Relaxed structures from a DFT study of a Si dangling bond (backed by two O and one Si) near the interface of SiO2 on Si0.75Ge0.25(110) strained to Si

They can include metastable forms and reference structures, such as a clean host or a free molecule. Learned potentials proposed many of the starting structures, and made any amorphous part.

A reaction's end (FGe24H5O73Si128), relaxed in r2SCAN:
231
Lattice="10.8886 0 0 0 11.5491 0 -0.1192 0.8476 31.2664" pbc="T T T"
Si 1.507 4.102 0.543
Si 1.491 0.327 0.616
Si 7.933 2.164 0.631
Si 7.967 6.082 0.628
Si 2.862 6.043 0.676
Si 1.462 7.904 0.65
Si 2.725 9.887 0.701
Si 6.632 0.218 0.85
Si 2.898 2.208 0.769
Si 6.683 4.138 0.833
Si 6.711 8.039 0.838
Si 8.075 9.939 0.804
Si 0.005 0.307 2.504
Si 9.495 2.206 2.453
Si 0.019 4.125 2.453
Si 9.495 6.029 2.462
Ge 0.016 7.955 2.57
Si 9.54 9.928 2.618
Si 4.028 6.052 2.709
Si 3.988 9.909 2.69
Si 5.347 0.252 2.779
Si 4.044 2.185 2.784
Ge 5.402 4.127 2.806
Ge 5.395 7.999 2.79
Si 1.238 0.275 4.54
Si 8.161 2.197 4.462
Si 1.285 4.163 4.487
Si 8.2 6.047 4.491
Si 6.784 0.293 4.614
Ge 2.613 2.203 4.643
Si 2.667 6.05 4.601
Si 1.299 7.947 4.608
Ge 2.644 9.905 4.632
Ge 8.184 9.908 4.599
Si 6.856 4.133 4.655
Si 6.824 7.95 4.667
Si 10.851 0.249 6.506
Ge 9.466 2.173 6.477
Ge -0.021 4.154 6.492
Si 4.08 6.046 6.502
Si 9.496 6.091 6.463
Si 10.862 7.983 6.548
Si 5.457 0.262 6.558
Ge 4.075 2.212 6.589
Si 5.47 4.148 6.553
Si 5.433 7.975 6.567
Si 4.081 9.902 6.559
Si 9.511 9.894 6.576
Ge 8.124 6.066 8.421
Ge 1.344 0.271 8.469
Si 6.79 0.27 8.488
Si 2.702 2.224 8.53
Si 8.125 2.193 8.466
Si 1.334 4.111 8.478
Si 6.774 4.106 8.491
Ge 2.717 6.054 8.472
Si 1.337 7.999 8.475
Si 6.748 8.009 8.521
Si 2.737 9.878 8.498
Si 8.145 9.902 8.494
Si 9.489 2.191 10.393
Si -0.012 4.09 10.408
Si 4.077 6.089 10.429
Ge 9.543 6.066 10.398
Si 0.018 8.023 10.431
Si 9.513 9.904 10.41
Si -0.034 11.824 10.436
Ge 5.406 11.819 10.445
Si 4.012 2.206 10.464
Ge 5.418 4.128 10.458
Si 5.43 7.991 10.476
Si 4.036 9.867 10.468
Si 8.134 2.196 12.323
Si 2.68 2.192 12.394
Si 1.32 4.106 12.351
Si 6.783 4.099 12.413
Ge 2.678 6.068 12.353
Ge 8.136 6.058 12.385
Si 1.31 8.024 12.407
Si 6.745 7.996 12.434
Si 2.709 9.905 12.418
Ge 8.162 9.903 12.382
Si 1.345 11.81 12.358
Si 6.776 11.839 12.403
Si 4.058 2.177 14.304
Ge 9.522 2.222 14.256
Si 5.427 4.078 14.333
Si 0.01 4.157 14.298
Ge 4.1 6.071 14.334
Si 9.531 6.068 14.31
Ge 0.018 11.786 14.348
Si 5.421 11.832 14.327
Si -0.026 7.985 14.356
Si 5.428 8.037 14.395
Si 4.034 9.925 14.391
Si 9.488 9.87 14.369
Si 1.455 4.104 16.159
Ge 8.081 6.058 16.203
Si 2.777 2.174 16.261
Ge 8.207 2.201 16.278
Si 6.74 4.096 16.272
Si 2.73 6.038 16.271
Si 8.081 9.914 16.252
Si 6.761 11.836 16.26
Si 1.356 11.853 16.337
Ge 1.31 7.978 16.366
Si 6.695 8.023 16.39
Si 2.716 9.928 16.382
Si 0.191 4.196 18.08
Si 9.514 5.937 18.066
Si 4.109 2.184 18.214
Si 9.667 2.329 18.194
Si 5.44 4.112 18.243
Si 4.035 5.997 18.211
Si 10.648 7.983 18.24
Si 9.404 9.987 18.165
Si 5.46 11.81 18.218
Si -0.028 11.816 18.266
Si 5.298 7.948 18.373
Si 4.019 9.982 18.381
H 3.185 2.169 19.388
O 8.63 2.753 19.407
O 8.594 5.501 19.367
O 1.05 4.337 19.499
O 8.503 10.139 19.535
O 6.381 4.102 19.604
O 3.096 6.004 19.566
O 0.861 11.575 19.633
O 6.418 11.76 19.559
O 6.113 7.671 19.799
O 3.156 10.301 19.763
Si 7.959 4.128 19.954
Si 1.912 5.344 20.437
Si 0.33 7.939 20.489
Si 7.418 10.876 20.47
Si 1.798 10.658 20.585
O 0.998 6.556 21.005
O 1.134 9.24 20.994
F 9.79 8.031 21.189
Si 6.128 8.19 21.328
O 6.649 9.722 21.303
O 8.252 4.138 21.515
O 8.091 11.897 21.525
O 2.512 4.532 21.684
O 4.643 8.211 21.998
O 1.978 11.466 21.959
O 7.006 7.217 22.3
O 3.102 2.114 22.59
O 4.964 3.989 22.591
Si 3.368 3.701 22.748
Si 7.705 0.831 23.021
O 6.615 2.015 23.019
Si 8.731 4.596 22.97
O 9.203 6.147 23.05
Si 2.101 0.983 23.167
O 9.976 3.701 23.448
Si 8.127 7.284 23.486
O 0.72 1.679 23.648
Si 6.092 3.415 23.62
Si 4.456 8.334 23.604
O 8.429 8.879 23.674
O 9.04 1.262 23.797
O 7.013 11.164 23.794
O 7.381 4.366 23.858
O 3.212 9.278 23.972
Si 10.221 2.28 24.187
O 4.126 6.861 24.217
O 2.939 4.065 24.277
O 5.826 8.922 24.252
Si 7.233 9.712 24.423
O 2.709 11.779 24.47
H 0.371 9.224 24.796
O 0.795 10.085 24.815
O 7.829 6.863 25.05
Si 2.394 10.265 24.965
O 5.34 3.267 25.058
Si 3.896 3.805 25.569
O 10.138 2.538 25.793
Si 3.618 6.702 25.752
O 2.015 6.969 25.851
O 7.591 9.928 25.985
O 10.298 7.165 26.118
O 9.083 4.89 26.331
O 4.008 5.239 26.322
Si 8.817 6.486 26.279
H 6.678 0.719 26.495
O 3.252 2.691 26.527
O 2.861 10.013 26.502
O 4.384 7.849 26.583
Si 0.812 7.042 26.926
Si 9.469 3.446 26.954
Si 6.766 10.9 27.004
O 5.3 10.289 27.193
Si 4.071 9.276 27.283
O 8.13 2.808 27.617
O 8.148 7.045 27.636
O 1.37 1.315 27.794
O 0.885 5.761 27.883
O 1.012 8.31 27.894
Si 2.646 2.286 27.955
O 10.475 3.593 28.218
O 7.472 10.887 28.459
O 9.861 12.038 28.549
O 2.174 3.633 28.73
O 9.681 9.435 28.71
O 3.738 1.489 28.85
Si 0.793 4.47 28.826
O 3.85 8.887 28.844
O 7.38 4.959 28.923
Si 7.454 3.36 28.984
Si 7.431 6.558 28.991
Si 0.534 12.132 28.963
O 5.931 2.844 29.07
O 5.925 7.157 29.08
Si 0.355 9.19 29.06
O 1.109 10.624 29.132
Si 8.932 10.82 29.096
Si 4.766 7.996 29.847
Si 4.804 2.07 29.916
O 8.308 2.916 30.303
O 8.322 6.988 30.29
O 0.655 1.341 30.393
O 0.547 4.88 30.373
O 0.475 8.52 30.526
O 3.786 6.984 30.652
O 8.87 10.912 30.704
O 5.521 0.909 30.783
H 3.553 10.751 30.83
O 4.004 3.059 30.917
O 5.511 9.011 30.86
H 5.588 5.034 30.984

A reaction's end (FGe24H7O73Si128), relaxed in HSE06:
233
Lattice="10.8886 0 0 0 11.5491 0 -0.1192 0.8476 31.2664" pbc="T T T"
Si 1.499 0.324 0.643
Si 1.504 4.09 0.563
Si 7.96 6.081 0.646
Si 7.931 2.165 0.662
Si 2.852 6.038 0.687
Si 1.46 7.904 0.661
Si 2.726 9.882 0.726
Si 2.901 2.205 0.798
Si 6.704 8.037 0.848
Si 8.06 9.943 0.811
Si 6.622 0.224 0.873
Si 6.682 4.137 0.857
Si 0 0.303 2.516
Si 9.495 2.203 2.474
Si 0.013 4.122 2.466
Si 9.492 6.025 2.473
Ge 0.01 7.952 2.577
Si 9.535 9.927 2.62
Si 4.021 6.05 2.718
Si 3.986 9.907 2.71
Si 5.343 0.248 2.801
Si 4.05 2.183 2.805
Ge 5.4 4.128 2.828
Ge 5.39 7.996 2.802
Si 1.233 0.269 4.547
Si 8.158 2.194 4.473
Si 1.282 4.163 4.493
Si 8.201 6.045 4.498
Si 6.785 0.29 4.625
Si 2.665 6.048 4.608
Si 1.296 7.943 4.615
Ge 2.641 9.902 4.647
Ge 8.184 9.904 4.603
Ge 2.607 2.2 4.653
Si 6.86 4.131 4.669
Si 6.825 7.944 4.676
Si 10.849 0.242 6.511
Ge 9.466 2.168 6.482
Ge -0.021 4.151 6.495
Si 4.083 6.043 6.502
Si 9.498 6.09 6.464
Si 5.459 0.256 6.563
Ge 4.078 2.208 6.592
Si 5.471 4.145 6.558
Si 5.434 7.971 6.571
Si 10.862 7.98 6.551
Si 4.085 9.898 6.566
Si 9.512 9.888 6.58
Ge 8.123 6.063 8.418
Ge 1.348 0.265 8.468
Si 6.794 0.264 8.487
Si 2.703 2.221 8.531
Si 8.126 2.188 8.466
Si 1.338 4.106 8.476
Si 6.776 4.1 8.491
Ge 2.72 6.05 8.469
Si 1.341 7.997 8.471
Si 6.749 8.007 8.522
Si 2.742 9.872 8.5
Si 8.147 9.897 8.494
Si 9.493 2.186 10.386
Si -0.009 4.083 10.4
Si 4.082 6.087 10.424
Ge 9.55 6.062 10.388
Si 0.023 8.021 10.422
Si 9.518 9.899 10.405
Si -0.032 11.818 10.431
Ge 5.408 11.813 10.44
Si 4.014 2.2 10.461
Ge 5.419 4.123 10.454
Si 5.434 7.987 10.475
Si 4.04 9.859 10.465
Si 8.139 2.191 12.311
Si 1.325 4.099 12.336
Ge 2.681 6.065 12.344
Si 1.351 11.802 12.347
Si 2.682 2.185 12.386
Si 6.79 4.091 12.404
Ge 8.141 6.053 12.373
Si 1.314 8.023 12.393
Si 6.75 7.992 12.428
Si 2.715 9.899 12.41
Ge 8.169 9.898 12.378
Si 6.783 11.834 12.392
Ge 9.532 2.215 14.239
Si 4.064 2.169 14.287
Si 5.431 4.069 14.316
Si 0.019 4.152 14.278
Ge 4.11 6.066 14.321
Si 9.543 6.064 14.29
Si -0.017 7.981 14.337
Ge 0.026 11.777 14.336
Si 5.425 11.825 14.309
Si 5.435 8.035 14.387
Si 4.041 9.92 14.378
Si 9.494 9.861 14.365
Si 1.474 4.095 16.125
Si 2.794 2.166 16.246
Si 6.755 4.088 16.242
Ge 8.088 6.055 16.176
Si 8.083 9.909 16.246
Si 6.762 11.825 16.236
Ge 8.209 2.189 16.256
Si 2.739 6.033 16.256
Ge 1.319 7.973 16.341
Si 1.368 11.849 16.321
Si 6.699 8.019 16.383
Si 2.722 9.924 16.363
Si 0.206 4.186 18.037
Si 9.54 5.941 18.022
Si 9.418 9.98 18.15
Si 4.136 2.178 18.192
Si 9.68 2.327 18.159
Si 5.469 4.102 18.211
Si 4.054 5.975 18.191
Si 10.667 7.984 18.212
Si -0.019 11.817 18.242
Si 5.466 11.791 18.195
Si 5.29 7.942 18.363
Si 4.009 9.978 18.37
O 8.62 5.509 19.324
H 3.217 2.173 19.367
O 8.666 2.761 19.385
O 1.079 4.298 19.444
O 8.547 10.12 19.547
O 6.442 11.718 19.519
O 6.416 4.101 19.567
O 3.143 5.936 19.557
O 0.867 11.596 19.61
O 3.146 10.307 19.747
O 6.096 7.672 19.796
Si 7.992 4.138 19.911
Si 1.922 5.309 20.393
Si 7.438 10.858 20.45
Si 0.294 7.927 20.482
Si 1.782 10.659 20.563
O 0.997 6.522 20.907
O 1.103 9.249 20.943
H 9.859 7.958 21.13
Si 6.123 8.188 21.321
O 6.675 9.706 21.289
O 8.305 4.173 21.471
O 8.084 11.896 21.505
O 2.469 4.509 21.674
O 4.651 8.219 22.004
O 1.941 11.457 21.95
O 7.006 7.209 22.291
O 3.064 2.101 22.581
O 4.927 3.97 22.554
Si 3.333 3.685 22.732
Si 8.716 4.608 22.942
Si 7.692 0.838 22.993
O 6.614 2.031 22.981
O 9.2 6.179 23.051
Si 2.06 0.975 23.157
H 10.762 6.906 23.311
F 0.521 7.574 23.422
O 9.946 3.728 23.469
Si 8.077 7.292 23.515
O 0.682 1.691 23.626
Si 6.068 3.421 23.575
Si 4.458 8.347 23.608
O 8.413 8.876 23.673
O 9.015 1.282 23.776
O 7.339 4.408 23.78
O 7 11.171 23.765
O 3.256 9.333 23.967
Si 10.194 2.29 24.185
O 4.1 6.886 24.219
O 5.846 8.905 24.247
O 2.934 4.054 24.266
H 0.541 9.158 24.393
Si 7.228 9.732 24.415
O 2.654 11.792 24.474
O 0.821 9.955 24.858
O 5.341 3.269 25.02
Si 2.396 10.266 24.972
O 7.823 6.847 25.064
Si 3.902 3.805 25.549
O 10.108 2.536 25.789
Si 3.612 6.705 25.757
O 2.016 6.934 25.9
O 7.591 9.967 25.966
O 10.282 7.109 26.159
O 9.024 4.865 26.339
O 4.035 5.238 26.292
Si 8.798 6.464 26.309
H 6.63 0.731 26.485
O 3.271 2.7 26.523
O 2.897 10.045 26.503
O 4.378 7.853 26.582
Si 9.457 3.439 26.966
Si 0.803 7.05 26.953
Si 6.766 10.919 27.001
O 5.328 10.264 27.226
Si 4.08 9.276 27.29
O 8.141 2.792 27.661
O 8.119 7.035 27.652
O 1.393 1.324 27.815
O 0.997 8.34 27.888
Si 2.663 2.304 27.953
O 0.879 5.807 27.958
O 10.49 3.613 28.198
O 7.501 10.933 28.436
O 9.889 12.055 28.578
O 2.183 3.655 28.708
O 9.684 9.459 28.738
Si 0.799 4.479 28.838
O 3.854 8.875 28.846
O 3.756 1.518 28.851
Si 7.467 3.357 29.022
O 7.394 4.952 28.95
Si 7.419 6.549 29.015
Si 0.561 12.14 28.984
O 5.944 2.853 29.112
O 5.911 7.131 29.102
Si 0.359 9.206 29.07
O 1.124 10.631 29.149
Si 8.942 10.848 29.106
Si 4.803 2.084 29.939
Si 4.758 7.984 29.857
O 8.317 2.921 30.341
O 8.308 6.986 30.309
O 0.686 1.341 30.414
O 0.552 4.837 30.396
O 0.486 8.531 30.53
O 3.773 6.984 30.666
O 8.839 10.935 30.709
O 5.507 0.924 30.813
O 3.99 3.065 30.933
O 5.51 8.994 30.868
H 3.558 10.748 30.86
H 5.587 5.026 31.008

A reaction's end (FGe24H7O73Si128), relaxed in HSE06:
233
Lattice="10.8886 0 0 0 11.5491 0 -0.1192 0.8476 31.2664" pbc="T T T"
Si 1.496 0.319 0.642
Si 1.503 4.093 0.556
Si 7.965 6.078 0.636
Si 7.933 2.164 0.651
Si 2.856 6.035 0.689
Si 1.462 7.9 0.665
Si 2.727 9.88 0.724
Si 2.898 2.204 0.788
Si 8.062 9.939 0.817
Si 6.625 0.222 0.867
Si 6.684 4.136 0.851
Si 6.709 8.032 0.853
Si 0.002 0.303 2.517
Si 9.496 2.202 2.466
Si 0.016 4.121 2.462
Si 9.494 6.023 2.468
Ge 0.013 7.95 2.581
Si 9.539 9.926 2.623
Si 4.025 6.047 2.72
Si 3.99 9.905 2.707
Si 5.345 0.248 2.795
Si 4.049 2.182 2.796
Ge 5.404 4.125 2.823
Ge 5.393 7.993 2.805
Si 1.238 0.269 4.546
Si 8.161 2.193 4.467
Si 1.286 4.162 4.489
Si 8.205 6.043 4.494
Si 6.787 0.29 4.62
Ge 2.611 2.2 4.649
Si 2.668 6.047 4.608
Si 1.301 7.942 4.617
Ge 2.645 9.902 4.645
Ge 8.187 9.904 4.604
Si 6.863 4.13 4.666
Si 6.829 7.943 4.677
Si 10.854 0.242 6.509
Ge 9.47 2.168 6.477
Ge -0.018 4.151 6.492
Si 4.087 6.042 6.502
Si 9.502 6.09 6.461
Si 5.464 0.256 6.56
Ge 4.083 2.208 6.588
Si 5.476 4.145 6.556
Si -0.022 7.98 6.554
Si 5.438 7.97 6.572
Si 4.089 9.897 6.564
Si 9.517 9.888 6.579
Ge 8.13 6.063 8.417
Ge 1.353 0.266 8.465
Si 6.8 0.264 8.484
Si 2.708 2.221 8.525
Si 8.131 2.189 8.462
Si 1.342 4.106 8.474
Si 6.782 4.101 8.488
Ge 2.723 6.051 8.468
Si 1.345 7.997 8.476
Si 6.755 8.008 8.522
Si 2.746 9.872 8.498
Si 8.153 9.897 8.492
Si 9.498 2.187 10.382
Si -0.002 4.084 10.4
Si 4.088 6.089 10.42
Ge 9.557 6.064 10.388
Si 0.031 8.023 10.431
Si 9.524 9.899 10.404
Si -0.026 11.819 10.429
Ge 5.413 11.813 10.435
Si 4.02 2.202 10.453
Ge 5.425 4.125 10.45
Si 5.44 7.988 10.475
Si 4.045 9.859 10.462
Si 8.14 2.192 12.304
Si 1.336 4.104 12.334
Ge 2.692 6.069 12.343
Si 1.36 11.802 12.342
Si 2.689 2.187 12.377
Si 6.795 4.097 12.399
Ge 8.148 6.057 12.373
Si 1.322 8.023 12.408
Si 6.752 7.992 12.432
Si 2.724 9.899 12.41
Ge 8.173 9.896 12.374
Si 6.788 11.833 12.387
Ge 9.546 2.222 14.219
Si 4.079 2.171 14.272
Si 5.441 4.075 14.313
Si 0.023 4.159 14.271
Ge 4.11 6.069 14.328
Si 9.547 6.071 14.292
Ge 0.028 11.777 14.325
Si 5.436 11.824 14.307
Si -0.006 7.981 14.36
Si 5.444 8.034 14.398
Si 4.048 9.917 14.379
Si 9.501 9.857 14.359
Si 1.468 4.087 16.122
Si 2.796 2.168 16.215
Ge 8.245 2.203 16.241
Si 6.771 4.091 16.235
Ge 8.096 6.065 16.182
Si 8.097 9.905 16.24
Si 6.809 11.842 16.212
Si 2.721 6.029 16.254
Si 1.381 11.85 16.298
Ge 1.301 7.975 16.397
Si 6.7 8.024 16.404
Si 2.72 9.924 16.359
Si 0.215 4.161 18.047
Si 9.545 5.895 18.031
Si 9.427 9.999 18.148
Si 5.507 11.834 18.148
Si 4.132 2.183 18.152
Si 9.699 2.293 18.163
Si 5.469 4.096 18.19
Si 4.043 5.966 18.174
Si 0.021 11.799 18.228
Si 10.626 7.967 18.29
Si 4.055 10.037 18.323
Si 5.236 7.953 18.36
H 3.224 2.162 19.335
O 8.627 5.387 19.306
O 8.662 2.667 19.388
O 1.063 4.305 19.466
O 3.139 5.916 19.546
O 8.547 10.241 19.519
O 6.418 11.78 19.517
O 6.405 4.032 19.55
O 0.893 11.548 19.6
O 3.293 10.511 19.719
O 5.905 7.648 19.844
Si 7.976 4.038 19.915
H 8.259 7.367 19.946
H 8.432 8.086 19.955
Si 1.934 5.296 20.406
Si 7.411 10.909 20.442
Si 0.458 7.962 20.519
Si 1.904 10.698 20.535
O 1.444 9.184 20.834
O 1.049 6.527 20.963
O 6.651 9.719 21.227
Si 6.049 8.224 21.34
O 8.248 4.081 21.479
F 10.113 8.23 21.477
O 8.043 11.918 21.527
O 2.483 4.485 21.671
O 4.593 8.319 22.049
O 1.949 11.457 21.95
O 6.917 7.247 22.319
O 3.067 2.091 22.602
O 4.924 3.965 22.581
Si 3.334 3.674 22.749
Si 8.687 4.585 22.929
Si 7.665 0.829 23.026
O 6.564 1.998 23.038
O 9.12 6.146 22.977
Si 2.05 0.972 23.164
O 9.93 3.713 23.453
Si 8.067 7.275 23.48
O 0.665 1.677 23.616
Si 6.052 3.407 23.612
Si 4.42 8.374 23.654
O 8.381 8.863 23.685
O 8.993 1.274 23.8
O 7.336 4.367 23.81
O 6.987 11.149 23.786
O 3.174 9.3 24.04
Si 10.18 2.287 24.18
O 4.086 6.89 24.229
O 2.912 4.055 24.273
O 5.793 8.935 24.31
Si 7.208 9.712 24.441
O 2.636 11.789 24.485
H 0.351 9.215 24.849
O 0.759 10.079 24.9
O 7.819 6.833 25.043
Si 2.354 10.286 25.022
O 5.316 3.283 25.057
Si 3.87 3.81 25.565
O 10.114 2.54 25.786
Si 3.577 6.71 25.758
O 1.975 6.958 25.863
O 7.589 9.952 25.991
O 10.271 7.151 26.141
O 9.057 4.88 26.343
O 3.976 5.245 26.311
Si 8.792 6.472 26.285
H 6.63 0.72 26.507
O 3.238 2.698 26.53
O 2.861 10.058 26.548
O 4.327 7.853 26.603
Si 0.783 7.04 26.947
Si 9.46 3.442 26.96
Si 6.756 10.905 27.017
O 5.311 10.259 27.226
Si 4.057 9.281 27.311
O 8.133 2.803 27.644
O 8.114 7.034 27.636
O 1.38 1.311 27.824
O 0.868 5.777 27.92
O 0.987 8.316 27.901
Si 2.647 2.294 27.963
O 10.48 3.597 28.208
O 7.483 10.91 28.458
O 9.874 12.039 28.578
O 2.171 3.642 28.727
O 9.676 9.442 28.74
Si 0.788 4.47 28.836
O 3.75 1.51 28.852
O 7.379 4.956 28.942
O 3.846 8.883 28.869
Si 7.46 3.361 29.008
Si 7.416 6.553 29.002
Si 0.545 12.127 28.989
O 5.939 2.848 29.1
O 5.91 7.143 29.095
Si 0.349 9.191 29.079
Si 8.931 10.83 29.112
O 1.11 10.618 29.154
Si 4.803 2.08 29.933
Si 4.76 7.986 29.865
O 8.311 2.924 30.328
O 8.307 6.985 30.298
O 0.669 1.328 30.419
O 0.548 4.858 30.388
O 0.48 8.52 30.54
O 3.781 6.978 30.671
O 8.845 10.92 30.716
O 5.51 0.921 30.806
O 3.992 3.061 30.929
O 5.511 8.993 30.877
H 3.557 10.748 30.857
H 5.587 5.025 31.004

A reaction's end (FGe24H5O73Si128), relaxed in HSE06:
231
Lattice="10.8886 0 0 0 11.5491 0 -0.1192 0.8476 31.2664" pbc="T T T"
Si 1.497 0.324 0.643
Si 1.508 4.098 0.555
Si 7.964 6.083 0.64
Si 7.933 2.169 0.654
Si 2.861 6.042 0.684
Si 1.464 7.904 0.666
Si 2.727 9.884 0.727
Si 2.899 2.207 0.789
Si 8.063 9.942 0.813
Si 6.627 0.226 0.868
Si 6.683 4.14 0.852
Si 6.706 8.038 0.851
Si 0.001 0.308 2.518
Si 9.496 2.208 2.47
Si 0.016 4.127 2.462
Si 9.492 6.028 2.471
Ge 0.012 7.955 2.58
Si 9.537 9.93 2.621
Si 4.024 6.051 2.719
Si 3.989 9.91 2.71
Si 5.345 0.253 2.796
Si 4.048 2.186 2.799
Ge 5.403 4.13 2.825
Ge 5.391 7.998 2.804
Si 1.234 0.274 4.549
Si 8.159 2.198 4.471
Si 1.282 4.167 4.491
Si 8.202 6.048 4.498
Si 6.785 0.295 4.624
Si 2.666 6.052 4.607
Si 1.298 7.947 4.618
Ge 2.642 9.907 4.648
Ge 8.184 9.909 4.604
Ge 2.608 2.204 4.651
Si 6.86 4.135 4.67
Si 6.826 7.948 4.678
Si 10.849 0.247 6.513
Ge 9.466 2.173 6.483
Ge -0.021 4.156 6.496
Si 4.082 6.047 6.503
Si 9.497 6.095 6.465
Si 5.459 0.262 6.564
Ge 4.077 2.213 6.593
Si 5.471 4.15 6.559
Si 5.434 7.975 6.573
Si 10.862 7.985 6.554
Si 4.085 9.903 6.568
Si 9.512 9.893 6.581
Ge 8.123 6.068 8.421
Ge 1.347 0.271 8.47
Si 6.792 0.27 8.49
Si 2.702 2.226 8.532
Si 8.124 2.194 8.468
Si 1.335 4.111 8.48
Si 6.775 4.106 8.493
Ge 2.718 6.056 8.471
Si 1.339 8.002 8.476
Si 6.748 8.012 8.524
Si 2.741 9.877 8.502
Si 8.145 9.903 8.495
Si 9.49 2.192 10.39
Si -0.011 4.089 10.406
Si 4.079 6.093 10.426
Ge 9.547 6.068 10.393
Si 0.02 8.028 10.428
Si 9.515 9.905 10.406
Si -0.034 11.825 10.434
Ge 5.406 11.819 10.443
Si 4.011 2.207 10.463
Ge 5.417 4.129 10.457
Si 5.431 7.992 10.477
Si 4.037 9.865 10.468
Si 8.136 2.198 12.316
Si 1.322 4.106 12.344
Ge 2.678 6.072 12.348
Si 1.348 11.809 12.35
Si 2.679 2.192 12.388
Si 6.786 4.098 12.408
Ge 8.138 6.059 12.379
Si 1.311 8.029 12.401
Si 6.745 7.998 12.432
Si 2.712 9.906 12.414
Ge 8.164 9.904 12.378
Si 6.778 11.841 12.399
Ge 9.529 2.224 14.244
Si 4.059 2.176 14.291
Si 5.427 4.076 14.32
Si 0.015 4.16 14.289
Ge 4.103 6.073 14.327
Si 9.537 6.07 14.3
Si -0.023 7.987 14.346
Ge 0.022 11.784 14.338
Si 5.422 11.832 14.319
Si 5.43 8.041 14.391
Si 4.036 9.926 14.382
Si 9.49 9.868 14.364
Si 1.464 4.104 16.144
Si 2.784 2.174 16.245
Si 6.746 4.095 16.249
Ge 8.08 6.062 16.185
Si 8.08 9.915 16.243
Si 6.764 11.836 16.245
Ge 8.211 2.201 16.263
Si 2.733 6.04 16.263
Si 1.364 11.855 16.322
Ge 1.31 7.979 16.356
Si 6.693 8.027 16.386
Si 2.718 9.93 16.369
Si 9.517 5.934 18.044
Si 0.198 4.199 18.062
Si 4.12 2.185 18.19
Si 9.677 2.332 18.174
Si 5.453 4.107 18.215
Si 4.045 5.988 18.198
Si 10.64 7.985 18.223
Si 9.405 9.995 18.152
Si -0.021 11.82 18.244
Si 5.463 11.808 18.201
Si 5.291 7.949 18.369
Si 4.017 9.987 18.366
O 8.602 5.492 19.342
H 3.199 2.177 19.364
O 8.651 2.751 19.392
O 1.052 4.341 19.479
O 8.514 10.161 19.524
O 6.414 11.75 19.542
O 6.396 4.09 19.57
O 3.12 5.967 19.556
O 0.863 11.585 19.611
O 3.157 10.323 19.743
O 6.095 7.677 19.798
Si 7.969 4.122 19.93
Si 1.92 5.336 20.42
Si 0.342 7.941 20.466
Si 7.418 10.879 20.457
Si 1.798 10.668 20.563
O 1.022 6.564 20.97
O 1.145 9.243 20.952
F 9.816 8.028 21.184
Si 6.128 8.194 21.326
O 6.659 9.719 21.284
O 8.252 4.137 21.492
O 8.073 11.903 21.518
O 2.493 4.527 21.679
O 1.951 11.464 21.946
O 4.65 8.222 22.005
O 7.004 7.223 22.298
O 3.059 2.11 22.578
O 4.938 3.962 22.577
Si 3.342 3.689 22.741
Si 7.689 0.821 23.016
O 6.598 2.002 23.022
Si 8.708 4.588 22.952
O 9.185 6.135 23.043
Si 2.066 0.977 23.157
O 9.941 3.687 23.446
Si 8.12 7.277 23.488
O 0.687 1.668 23.643
Si 6.07 3.404 23.606
Si 4.46 8.339 23.608
O 8.428 8.868 23.678
O 9.016 1.249 23.801
O 7.35 4.367 23.824
O 7.001 11.147 23.778
O 3.229 9.297 23.973
Si 10.192 2.272 24.188
O 4.103 6.874 24.216
O 2.926 4.055 24.27
O 5.834 8.905 24.26
Si 7.235 9.704 24.42
O 2.682 11.782 24.459
H 0.399 9.194 24.802
O 0.806 10.059 24.831
O 5.326 3.266 25.046
Si 2.401 10.268 24.968
O 7.837 6.855 25.053
Si 3.885 3.803 25.559
O 10.114 2.536 25.791
Si 3.605 6.704 25.75
O 2.004 6.965 25.866
O 7.598 9.939 25.974
O 10.294 7.152 26.141
O 9.068 4.885 26.341
O 3.999 5.238 26.304
Si 8.812 6.479 26.29
H 6.661 0.718 26.487
O 3.248 2.696 26.526
O 2.886 10.025 26.499
O 4.372 7.842 26.586
Si 0.808 7.044 26.946
Si 9.466 3.447 26.961
Si 6.774 10.902 26.997
O 5.322 10.269 27.202
Si 4.083 9.272 27.285
O 8.139 2.811 27.648
O 8.138 7.037 27.645
O 1.387 1.314 27.822
O 0.891 5.779 27.917
O 1.005 8.32 27.901
Si 2.656 2.294 27.96
O 10.489 3.603 28.207
O 7.495 10.902 28.441
O 9.88 12.04 28.576
O 2.18 3.642 28.725
O 9.689 9.444 28.735
O 3.758 1.512 28.849
Si 0.8 4.473 28.834
O 3.863 8.883 28.845
O 7.387 4.961 28.947
Si 7.465 3.366 29.013
Si 7.429 6.558 29.005
Si 0.551 12.129 28.987
O 5.944 2.854 29.104
O 5.923 7.149 29.095
Si 0.361 9.194 29.076
Si 8.938 10.828 29.106
O 1.121 10.622 29.15
Si 4.807 2.083 29.934
Si 4.767 7.992 29.855
O 8.316 2.929 30.333
O 8.314 6.99 30.305
O 0.672 1.33 30.418
O 0.557 4.862 30.384
O 0.487 8.525 30.538
O 3.781 6.99 30.662
O 8.842 10.917 30.709
O 5.514 0.924 30.807
O 3.994 3.062 30.93
O 5.512 9.001 30.871
H 3.559 10.751 30.86
H 5.586 5.03 31.007
